Relaxed point defects in GeZnIn2N4 (Pmn21)

Each is one defect in a periodic cell, named by the atoms that it adds and removes. Nearby atoms may have rearranged, and its site needn't be the most stable one. Unless it was free, the lattice is the bulk crystal's, which may come from another functional.

In in place of one N atom (Ge8In17N31Zn8, charge -1, atomic moments summing to 0.7 μB), loosely relaxed in r2SCAN+rVV10:
64
Lattice="6.7227 5.7975 -5.4442 6.7227 -5.7975 -5.4442 -6.7227 5.7975 -5.4442" pbc="T T T"
N 4.906 3.968 -14.204
N 8.493 3.947 -14.141
Zn 6.698 4.881 -13.61
Ge 3.387 4.867 -13.549
N 3.384 4.905 -11.702
N 6.584 4.924 -11.582
N 1.56 1.791 -11.544
N 5.076 1.863 -11.469
N 1.625 7.644 -11.469
N 8.262 1.908 -11.396
In 1.651 3.909 -11.07
Zn 3.36 0.846 -11.031
Zn 10.095 1.043 -10.87
Ge 6.652 1.066 -10.87
In 8.363 4.009 -10.892
Zn 3.308 6.723 -10.86
Ge 0.102 6.786 -10.852
In 1.657 9.694 -10.851
In 4.962 3.868 -10.795
N -0.029 0.872 -9.117
N 3.442 0.649 -9.038
N 6.687 0.973 -9.008
N 0.009 6.75 -8.992
N 10.093 0.779 -8.856
N 1.756 4.024 -8.908
N 3.31 6.575 -8.863
N 4.956 -1.873 -8.739
N -1.759 3.921 -8.708
N 4.868 3.914 -8.66
N 8.505 3.952 -8.742
In 1.741 1.879 -8.552
N 8.461 -1.734 -8.512
Ge 3.376 -0.999 -8.196
In 8.405 1.886 -8.176
Ge 3.293 4.844 -8.174
Zn 0.033 4.877 -8.181
In -1.68 7.72 -8.158
Zn 6.637 -0.862 -8.132
In -1.638 1.847 -8.138
In 4.945 1.837 -8.118
Ge -3.353 4.757 -8.131
Zn 6.687 4.804 -8.135
In 1.68 7.685 -8.094
N 3.422 -1.014 -6.314
N -3.359 4.768 -6.286
N 3.381 5.068 -6.323
N -0.05 5.164 -6.164
N 6.68 -0.72 -6.121
N 6.698 4.957 -6.137
N 5.151 -3.954 -6.029
N -1.717 1.816 -5.991
In 1.92 1.92 -6.004
N 5.303 1.863 -6.003
Ge 6.696 -4.887 -5.529
In 4.946 3.914 -5.473
In 5.109 -1.948 -5.404
Ge -0.184 0.868 -5.403
In -1.616 3.892 -5.448
Zn 3.881 0.663 -5.302
In 1.676 4.339 -5.236
N -0.106 0.82 -3.498
N 3.418 0.697 -3.349
In 1.657 1.878 -2.89
In -1.74 1.864 -2.716

In in place of one Zn atom (Ge8In17N32Zn7, charge +1), relaxed in r2SCAN+rVV10:
64
Lattice="6.7227 5.7975 -5.4442 6.7227 -5.7975 -5.4442 -6.7227 5.7975 -5.4442" pbc="T T T"
N 4.935 3.975 -14.189
N 8.508 3.975 -14.189
Zn 6.721 4.883 -13.626
N 3.374 4.88 -11.748
N 6.721 5.051 -11.604
N 1.582 1.824 -11.462
N 5.145 1.848 -11.452
N 8.298 1.848 -11.451
N 1.582 7.649 -11.458
In 1.691 3.896 -10.952
Zn 3.367 0.912 -10.902
Zn 10.076 0.912 -10.901
Ge 6.721 0.999 -10.864
In 5.06 3.931 -10.887
In 8.383 3.932 -10.887
Zn 3.353 6.714 -10.895
In 1.667 9.729 -10.899
N -0.002 0.937 -9.023
N 6.721 0.929 -9.006
N -0.001 6.814 -9.029
N 3.379 0.748 -8.879
N 10.064 0.748 -8.879
N 3.344 6.546 -8.869
N -1.839 3.906 -8.777
N 1.836 3.906 -8.777
N 4.943 -1.855 -8.698
N 8.5 -1.855 -8.699
N 4.95 3.959 -8.733
N 8.493 3.959 -8.733
Ge 3.362 -0.969 -8.166
Ge 10.08 -0.97 -8.166
Zn 6.722 -0.912 -8.157
In -1.71 1.83 -8.162
In 1.707 1.83 -8.161
In 5.029 1.886 -8.168
In 8.413 1.886 -8.169
Ge 3.385 4.822 -8.166
In -0.002 4.862 -8.195
Zn 6.721 4.878 -8.175
In -1.721 7.724 -8.159
In 1.718 7.724 -8.157
N 3.346 -0.916 -6.303
N -3.347 4.865 -6.305
N 3.345 4.866 -6.305
N 6.722 5.048 -6.151
N 6.721 -0.751 -6.105
N -0.001 5.034 -6.069
N 5.138 -3.973 -6.019
N -1.581 1.846 -6.01
N 1.579 1.846 -6.011
N 5.138 1.852 -6.013
In 5.028 -1.902 -5.509
Ge 6.722 1.001 -5.465
In 5.053 3.932 -5.455
Ge 6.721 -4.824 -5.445
Zn 3.366 0.917 -5.45
Ge -0.001 0.975 -5.448
In -1.696 3.9 -5.398
In 1.694 3.9 -5.399
N -0.001 0.919 -3.586
N 3.376 0.748 -3.423
Ge 3.335 -0.976 -2.722
In -1.69 1.854 -2.728
In 1.686 1.854 -2.727

In in place of one Ge atom (Ge7In17N32Zn8, charge -1), relaxed in r2SCAN+rVV10:
64
Lattice="6.7227 5.7975 -5.4442 6.7227 -5.7975 -5.4442 -6.7227 5.7975 -5.4442" pbc="T T T"
N 4.935 3.939 -14.169
N 8.512 3.94 -14.168
Ge 3.367 4.835 -13.612
Zn 6.727 4.866 -13.57
N 3.389 4.909 -11.754
N 5.164 1.842 -11.459
N 8.284 1.841 -11.459
N 1.784 1.944 -11.517
N 6.724 5.033 -11.537
N 1.593 7.601 -11.454
Zn 3.391 0.932 -10.898
Zn 10.057 0.931 -10.899
Ge 6.724 0.983 -10.885
In 1.702 3.949 -10.889
In 5.039 3.91 -10.899
In 8.409 3.909 -10.899
Zn 3.373 6.719 -10.889
In 1.68 9.679 -10.884
N 6.724 0.936 -9.018
N 0.001 6.73 -9.022
N 3.359 0.762 -8.87
N 10.089 0.762 -8.87
N 3.358 6.54 -8.875
N 0.002 0.919 -8.809
N 4.917 3.937 -8.754
N 8.532 3.936 -8.755
N 4.942 -1.812 -8.745
N 8.505 -1.811 -8.746
N -1.777 3.964 -8.721
N 1.78 3.964 -8.721
Ge 3.359 -0.962 -8.167
Zn 6.724 -0.911 -8.165
In 5.03 1.876 -8.161
In 8.418 1.875 -8.161
Ge -3.361 4.822 -8.16
Ge 3.365 4.822 -8.161
Zn 6.73 4.842 -8.21
Zn 0.001 4.88 -8.178
In -1.696 7.662 -8.162
In 1.699 7.661 -8.162
In -1.7 1.891 -8.129
In 1.702 1.892 -8.129
N 3.337 -0.889 -6.31
N -3.364 4.867 -6.295
N 3.366 4.868 -6.295
N 6.724 4.823 -6.234
N 0.001 5.059 -6.151
N 4.941 -3.854 -6.073
N 6.724 -0.762 -6.137
N 5.132 1.803 -6.01
N -1.581 1.864 -5.962
N 1.584 1.864 -5.961
In 6.724 -4.828 -5.458
In 5.023 -1.849 -5.445
Zn 3.353 0.921 -5.445
Ge 0.002 0.979 -5.427
Ge 6.724 0.967 -5.444
In -1.665 3.943 -5.444
In 1.667 3.944 -5.445
In 5.045 3.882 -5.441
N 0.002 0.927 -3.554
N 3.367 0.742 -3.431
In -1.708 1.901 -2.744
In 1.712 1.903 -2.744
